Relaxed structures: P42/mnm V8N(100) on Fm-3m Cu(110)

2 cells of V8N(100) on 6 of Cu(110), with [001] along [1-1-1]; the film is strained by +4.7% and +0.8% in the plane and −2.9% along its normal. The learned potential PET-MAD placed the film on the substrate, for up to three pairs of terminations. DFT then relaxed up to 6 Å on each side of the interface, with the rest of the substrate held and the rest of the film rigid, and the same atoms of each slab alone.

The interface (60 Cu, 6 N and 48 V atoms), relaxed in r2SCAN+rVV10:
114
Lattice="5.0479 3.5694 0 -5.0479 7.1388 0 0 0 38.4" pbc="T T F"
Cu -1.258 1.783 7.352
Cu 1.266 1.783 7.352
Cu -3.782 5.352 7.352
Cu -1.258 5.352 7.352
Cu 1.266 5.352 7.352
Cu -1.258 8.921 7.352
Cu -2.52 3.568 8.487
Cu 0.004 3.568 8.487
Cu 2.528 3.568 8.487
Cu -5.044 7.137 8.487
Cu -2.52 7.137 8.487
Cu 0.004 7.137 8.487
Cu -1.257 1.785 9.785
Cu 1.267 1.785 9.785
Cu -3.781 5.354 9.785
Cu -1.257 5.354 9.785
Cu 1.267 5.354 9.785
Cu -1.257 8.924 9.785
Cu 0.001 0 11.02
Cu -2.523 3.569 11.02
Cu 0.001 3.569 11.02
Cu 2.525 3.569 11.02
Cu -2.523 7.139 11.02
Cu 0.001 7.139 11.02
Cu -1.262 1.785 12.258
Cu 1.262 1.785 12.258
Cu -3.786 5.354 12.258
Cu -1.262 5.354 12.258
Cu 1.262 5.354 12.258
Cu -1.262 8.924 12.258
Cu 0.001 0.01 13.513
Cu -2.525 3.572 13.507
Cu -0.007 3.565 13.511
Cu 2.518 3.564 13.511
Cu -2.523 7.146 13.512
Cu -0.003 7.142 13.506
Cu 1.254 1.794 14.794
Cu 1.251 5.345 14.756
Cu 3.779 5.342 14.77
Cu -3.783 5.361 14.758
Cu -1.27 5.362 14.791
Cu -1.262 8.941 14.773
Cu -0.026 3.576 16.012
Cu 2.511 3.573 16.026
Cu -5.032 7.127 16.026
Cu -0.009 7.147 15.986
Cu 2.519 7.12 15.987
Cu -2.528 7.173 16.01
Cu -1.208 1.73 17.283
Cu -3.756 5.35 17.27
Cu 1.226 5.34 17.262
Cu -1.284 8.96 17.311
Cu 1.231 1.834 17.366
Cu -1.317 5.388 17.364
Cu 2.567 6.96 18.409
Cu 0.004 7.212 18.413
Cu 2.54 3.624 18.52
Cu -0.026 3.659 18.484
Cu -2.585 7.242 18.47
Cu 0.006 10.624 18.55
V 1.452 8.453 19.966
V -1.22 6.139 20.197
V 3.73 4.924 20.34
V 1.276 5.572 20.252
V -1.272 9.201 20.438
V 1.228 2.951 20.483
V -1.31 3.819 20.578
V -3.792 7.521 20.702
N -1.883 7.49 21.382
N 0.568 9.291 21.393
V -0.107 7.613 22.347
V 2.434 4.01 22.44
V -0.012 4.848 22.393
V -2.637 5.822 22.402
V 2.416 6.591 22.381
V -0.088 2.205 22.491
V -0.233 10.402 22.734
V -2.672 8.621 22.761
V -1.467 4.154 24.284
V 1.068 5.947 24.279
V -1.346 6.678 24.587
V 1.174 8.461 24.586
V 1.156 3.141 24.681
V 3.671 4.925 24.675
V -3.837 7.516 24.677
V -1.308 9.303 24.679
N -0.679 3.05 25.619
N 1.845 4.835 25.619
V 0.024 4.73 26.565
V -2.56 5.706 26.575
V 2.548 6.515 26.565
V -0.036 7.491 26.575
V -2.517 8.33 26.708
V 0.007 10.114 26.708
V 0.127 1.915 26.926
V 2.65 3.699 26.926
V -1.187 6.442 28.518
V 1.337 8.226 28.518
V -1.258 3.863 28.72
V 1.266 5.648 28.72
V 1.247 3.001 28.819
V 3.771 4.786 28.819
V -3.776 7.426 28.963
V -1.252 9.211 28.963
N -1.951 7.517 30.027
N 0.573 9.301 30.027
V -2.515 5.636 30.523
V 0.009 7.421 30.523
V -0.014 4.777 30.669
V 2.51 6.562 30.669
V -0.112 2.239 30.751
V 2.412 4.023 30.751
V 2.203 1.644 31.115
V 4.727 3.429 31.115

The strained slab of P42/mnm V8N(100) alone (6 N and 48 V atoms), relaxed in r2SCAN+rVV10:
54
Lattice="5.0479 3.5694 0 -5.0479 7.1388 0 0 0 24" pbc="T T F"
V -1.107 6.339 6.426
V 1.417 8.124 6.426
V 1.192 3.088 6.914
V -1.3 3.937 6.9
V 3.716 4.873 6.914
V 1.224 5.721 6.9
V -3.874 7.575 7.054
V -1.35 9.36 7.054
N -1.923 7.493 7.666
N 0.601 9.277 7.666
V -2.634 5.822 8.701
V -0.11 7.607 8.701
V -0.079 4.886 8.793
V 2.445 6.671 8.793
V -0.099 2.237 8.863
V 2.425 4.022 8.863
V -2.7 8.592 9.104
V -0.176 10.377 9.104
V -1.47 4.176 10.678
V 1.054 5.96 10.678
V -1.357 6.692 10.953
V 1.167 8.477 10.953
V 1.155 3.143 11.064
V 3.679 4.928 11.064
V -3.831 7.516 11.056
V -1.307 9.301 11.056
N -0.68 3.059 12.001
N 1.844 4.844 12.001
V 0.023 4.739 12.946
V 2.547 6.524 12.946
V -2.561 5.715 12.957
V -0.037 7.5 12.957
V -2.517 8.339 13.09
V 0.007 10.123 13.09
V 0.126 1.924 13.308
V 2.65 3.708 13.308
V -1.188 6.451 14.9
V 1.336 8.235 14.9
V -1.259 3.872 15.102
V 1.265 5.657 15.102
V 1.246 3.01 15.201
V 3.77 4.795 15.201
V -3.777 7.435 15.345
V -1.253 9.22 15.345
N -1.952 7.526 16.409
N 0.572 9.31 16.409
V -2.516 5.646 16.904
V 0.008 7.43 16.904
V -0.113 2.248 17.132
V 2.411 4.032 17.132
V -0.015 4.786 17.051
V 2.509 6.571 17.051
V 2.202 1.653 17.497
V 4.726 3.438 17.497

The interface (60 Cu, 6 N and 48 V atoms), relaxed in r2SCAN+rVV10:
114
Lattice="5.0479 3.5694 0 -5.0479 7.1388 0 0 0 38.4" pbc="T T F"
Cu -1.258 1.783 7.089
Cu 1.266 1.783 7.089
Cu -3.782 5.352 7.089
Cu -1.258 5.352 7.089
Cu 1.266 5.352 7.089
Cu -1.258 8.921 7.089
Cu -2.52 3.568 8.224
Cu 0.004 3.568 8.224
Cu 2.528 3.568 8.224
Cu -5.044 7.137 8.224
Cu -2.52 7.137 8.224
Cu 0.004 7.137 8.224
Cu -1.257 1.785 9.522
Cu 1.267 1.785 9.522
Cu -3.781 5.354 9.522
Cu -1.257 5.354 9.522
Cu 1.267 5.354 9.522
Cu -1.257 8.924 9.522
Cu 0.001 0 10.757
Cu -2.523 3.569 10.757
Cu 0.001 3.569 10.757
Cu 2.525 3.569 10.757
Cu -2.523 7.139 10.757
Cu 0.001 7.139 10.757
Cu -1.262 1.785 11.995
Cu 1.262 1.785 11.995
Cu -3.786 5.354 11.995
Cu -1.262 5.354 11.995
Cu 1.262 5.354 11.995
Cu -1.262 8.924 11.995
Cu 0.006 3.577 13.237
Cu 5.036 3.583 13.24
Cu -2.547 7.162 13.243
Cu -0.031 7.164 13.244
Cu 2.512 7.154 13.245
Cu 2.522 3.585 13.255
Cu -1.267 1.852 14.509
Cu -1.288 5.366 14.483
Cu 1.229 5.425 14.489
Cu 1.217 8.911 14.501
Cu 1.262 1.831 14.581
Cu -1.315 8.957 14.577
Cu -0.027 3.639 15.698
Cu 5.012 3.613 15.661
Cu 2.48 3.749 15.715
Cu -2.562 7.077 15.682
Cu -0.048 7.173 15.742
Cu 2.493 7.173 15.781
Cu -1.311 5.219 17.037
Cu -1.157 1.83 17.142
Cu 1.253 5.606 17.086
Cu 1.139 8.999 17.09
Cu 1.217 0.906 17.518
Cu 3.715 2.704 17.463
Cu 1.19 3.292 17.698
Cu -1.371 7.484 17.715
Cu -2.505 3.63 18.57
Cu -0.063 5.304 19.1
Cu -2.712 6.211 19.177
V 2.553 4.61 19.313
Cu -0.205 2.571 19.369
V 4.909 3.588 19.429
V 0.204 8.139 19.358
V 2.474 1.871 19.513
V -1.534 4.456 20.858
V 1.23 6.397 20.913
V -1.26 7.091 21.159
V 1.226 3.609 21.328
V -3.785 7.972 21.313
V 1.233 8.905 21.329
V -1.273 9.752 21.308
V 3.694 5.288 21.444
N -0.652 3.503 22.229
N 1.854 5.294 22.321
V 0.032 5.176 23.193
V -2.483 6.144 23.204
V 2.586 6.957 23.259
V -0.013 7.917 23.251
V -2.5 8.777 23.295
V 0.041 10.588 23.309
V 0.143 2.404 23.594
V 2.652 4.144 23.639
V -1.112 6.839 25.134
V 1.412 8.624 25.134
V -1.231 4.334 25.431
V 1.293 6.119 25.431
V 1.261 3.473 25.525
V 3.785 5.258 25.525
V -3.723 7.848 25.533
V -1.199 9.633 25.533
N -1.905 7.953 26.478
N 0.619 9.737 26.478
V -0.01 5.277 27.415
V -2.603 6.263 27.397
V 2.514 7.061 27.415
V -0.079 8.047 27.397
V -0.045 2.645 27.546
V 2.479 4.43 27.546
V 2.364 1.916 27.843
V 4.887 3.701 27.843
V -1.387 4.546 29.33
V 1.137 6.331 29.33
V -1.315 7.12 29.539
V 1.209 8.904 29.539
V 1.154 3.629 29.715
V 3.678 5.414 29.715
V -3.812 7.973 29.749
V -1.288 9.758 29.749
N -0.582 3.404 30.797
N 1.942 5.189 30.797
V -0.016 5.286 31.296
V -2.534 6.168 31.344
V 2.508 7.071 31.296
V -0.009 7.953 31.344

The strained slab of P42/mnm V8N(100) alone (6 N and 48 V atoms), relaxed in r2SCAN+rVV10:
54
Lattice="5.0479 3.5694 0 -5.0479 7.1388 0 0 0 25.6" pbc="T T F"
V -0.213 2.457 6.786
V 2.311 4.242 6.786
V -0.109 0.366 6.89
V 2.415 2.151 6.89
V -1.407 4.732 8.286
V 1.116 6.517 8.286
V -3.808 5.446 8.64
V -1.285 7.231 8.64
V 1.286 0.989 8.758
V 3.81 2.773 8.758
V 1.208 3.63 8.835
V 3.732 5.415 8.835
N -0.702 3.664 9.665
N 1.822 5.449 9.665
V -2.515 3.587 10.581
V 0.009 5.372 10.582
V -2.53 6.284 10.616
V -0.007 8.068 10.616
V -5.027 7.139 10.764
V -2.503 8.924 10.764
V 0.102 2.558 11.023
V 2.626 4.343 11.023
V -3.667 5.205 12.548
V -1.143 6.99 12.548
V -1.262 4.485 12.844
V 1.262 6.27 12.844
V -1.294 1.839 12.938
V 1.23 3.624 12.938
V -3.754 7.999 12.947
V -1.23 9.784 12.947
N -4.46 6.319 13.891
N -1.936 8.104 13.891
V -2.565 3.643 14.828
V -0.041 5.428 14.828
V -2.634 6.414 14.81
V -0.11 8.198 14.81
V -0.076 2.796 14.959
V 2.448 4.581 14.959
V -0.191 0.282 15.256
V 2.333 2.067 15.256
V -1.418 4.697 16.743
V 1.106 6.482 16.743
V -3.87 5.486 16.952
V -1.346 7.27 16.952
V -1.401 1.995 17.128
V 1.123 3.78 17.128
V 1.205 0.985 17.162
V 3.729 2.77 17.162
N -0.613 3.555 18.21
N 1.911 5.339 18.21
V -2.571 3.653 18.709
V -0.047 5.437 18.709
V -2.564 6.319 18.757
V -0.04 8.104 18.757

The interface (60 Cu, 6 N and 48 V atoms), relaxed in r2SCAN+rVV10:
114
Lattice="5.0479 3.5694 0 -5.0479 7.1388 0 0 0 38.4" pbc="T T F"
Cu -1.258 1.783 7.013
Cu 1.266 1.783 7.013
Cu -3.782 5.352 7.013
Cu -1.258 5.352 7.013
Cu 1.266 5.352 7.013
Cu -1.258 8.921 7.013
Cu -2.52 3.568 8.148
Cu 0.004 3.568 8.148
Cu 2.528 3.568 8.148
Cu -5.044 7.137 8.148
Cu -2.52 7.137 8.148
Cu 0.004 7.137 8.148
Cu -1.257 1.785 9.445
Cu 1.267 1.785 9.445
Cu -3.781 5.354 9.445
Cu -1.257 5.354 9.445
Cu 1.267 5.354 9.445
Cu -1.257 8.924 9.445
Cu 0.001 0 10.68
Cu -2.523 3.569 10.68
Cu 0.001 3.569 10.68
Cu 2.525 3.569 10.68
Cu -2.523 7.139 10.68
Cu 0.001 7.139 10.68
Cu -1.262 1.785 11.918
Cu 1.262 1.785 11.918
Cu -3.786 5.354 11.918
Cu -1.262 5.354 11.918
Cu 1.262 5.354 11.918
Cu -1.262 8.924 11.918
Cu 0.001 0.003 13.177
Cu -0.022 3.575 13.157
Cu 2.502 3.569 13.161
Cu -2.498 7.136 13.161
Cu 0.019 7.131 13.168
Cu 2.518 7.138 13.155
Cu 1.257 1.762 14.391
Cu 3.744 5.292 14.423
Cu -3.762 5.418 14.434
Cu -1.242 8.958 14.411
Cu 1.23 5.313 14.521
Cu -1.244 5.377 14.516
Cu -0.051 3.421 15.577
Cu 2.513 7.135 15.551
Cu -2.521 7.213 15.636
Cu 0.017 7.257 15.605
Cu 2.546 3.508 15.653
Cu 0.015 0.033 15.76
Cu 1.251 1.71 16.98
Cu -3.635 5.36 17.038
Cu -1.178 9.094 17.02
Cu 3.654 5.354 17.112
Cu -1.3 4.36 17.442
Cu 1.28 6.375 17.443
Cu 1.165 4.057 17.478
Cu -1.231 6.749 17.569
Cu -4.857 7.074 18.503
Cu -2.411 8.45 18.998
Cu 0.114 8.095 19.109
V 0.016 2.654 19.329
Cu -2.672 6.008 19.253
V 2.555 4.483 19.414
V -0.045 5.387 19.416
V 2.528 7.068 19.4
N 1.873 2.681 20.124
N 4.438 4.404 20.092
V 3.655 2.818 21.135
V -1.343 7.185 21.135
V 1.087 1.035 21.154
V 1.135 8.97 21.237
V -1.373 4.532 21.289
V 1.163 6.337 21.296
V 1.067 3.802 21.523
V 3.604 5.573 21.511
V -2.728 6.468 23.065
V -0.22 8.242 23.07
V 2.429 1.844 23.336
V 4.951 3.63 23.339
V -0.046 2.68 23.446
V 2.481 4.466 23.449
V -0.115 5.441 23.444
V 2.41 7.231 23.446
N -1.935 5.34 24.388
N 0.588 7.12 24.39
V -1.239 7.024 25.338
V -3.824 8.001 25.348
V 1.285 8.809 25.338
V -1.3 9.785 25.348
V 1.254 3.51 25.444
V 3.778 5.294 25.444
V -1.151 4.236 25.74
V 1.373 6.02 25.74
V -2.43 8.709 27.251
V 0.094 10.494 27.251
V -2.512 6.149 27.496
V 0.012 7.934 27.496
V 0.006 2.585 27.674
V 2.53 4.37 27.674
V -0.007 5.286 27.674
V 2.517 7.071 27.674
N 1.815 2.704 28.595
N 4.339 4.489 28.595
V 1.208 0.882 29.487
V 3.732 2.666 29.487
V -1.309 7.124 29.486
V 1.215 8.909 29.486
V -1.297 4.424 29.638
V 1.227 6.209 29.638
V 1.107 3.703 30.022
V 3.631 5.487 30.022
V -2.634 6.316 31.334
V -0.11 8.101 31.334
V -2.475 8.765 31.432
V 0.048 10.549 31.432

The strained slab of P42/mnm V8N(100) alone (6 N and 48 V atoms), relaxed in r2SCAN+rVV10:
54
Lattice="5.0479 3.5694 0 -5.0479 7.1388 0 0 0 25.6" pbc="T T F"
V -0.072 2.715 6.88
V 2.452 4.499 6.88
V -0.044 5.348 6.872
V 2.48 7.134 6.872
N 1.907 2.591 7.404
N 4.431 4.375 7.404
V -1.336 7.175 8.444
V 1.188 8.96 8.444
V 1.108 1.043 8.469
V 3.632 2.827 8.469
V -1.358 4.531 8.671
V 1.166 6.315 8.671
V 1.086 3.753 8.853
V 3.61 5.537 8.853
V -2.717 6.451 10.329
V -0.193 8.236 10.329
V 2.441 1.833 10.646
V 4.965 3.617 10.646
V -0.045 2.676 10.796
V 2.479 4.46 10.796
V -0.105 5.437 10.82
V 2.419 7.222 10.82
N -1.946 5.361 11.708
N 0.578 7.145 11.708
V 1.22 0.877 12.667
V 3.744 2.662 12.667
V -1.243 7.04 12.657
V 1.281 8.824 12.657
V 1.25 3.525 12.763
V 3.774 5.31 12.763
V -1.155 4.251 13.059
V 1.369 6.036 13.059
V -2.433 8.725 14.57
V 0.091 10.509 14.57
V -2.516 6.165 14.815
V 0.008 7.949 14.815
V 0.002 2.601 14.993
V 2.526 4.385 14.993
V -0.01 5.302 14.993
V 2.513 7.086 14.993
N 1.812 2.719 15.914
N 4.335 4.504 15.914
V 1.205 0.897 16.806
V 3.729 2.682 16.806
V -1.313 7.14 16.804
V 1.211 8.924 16.804
V -1.301 4.44 16.957
V 1.223 6.224 16.957
V 1.103 3.718 17.341
V 3.627 5.503 17.341
V -2.638 6.332 18.652
V -0.114 8.116 18.652
V -2.479 8.78 18.751
V 0.045 10.565 18.751
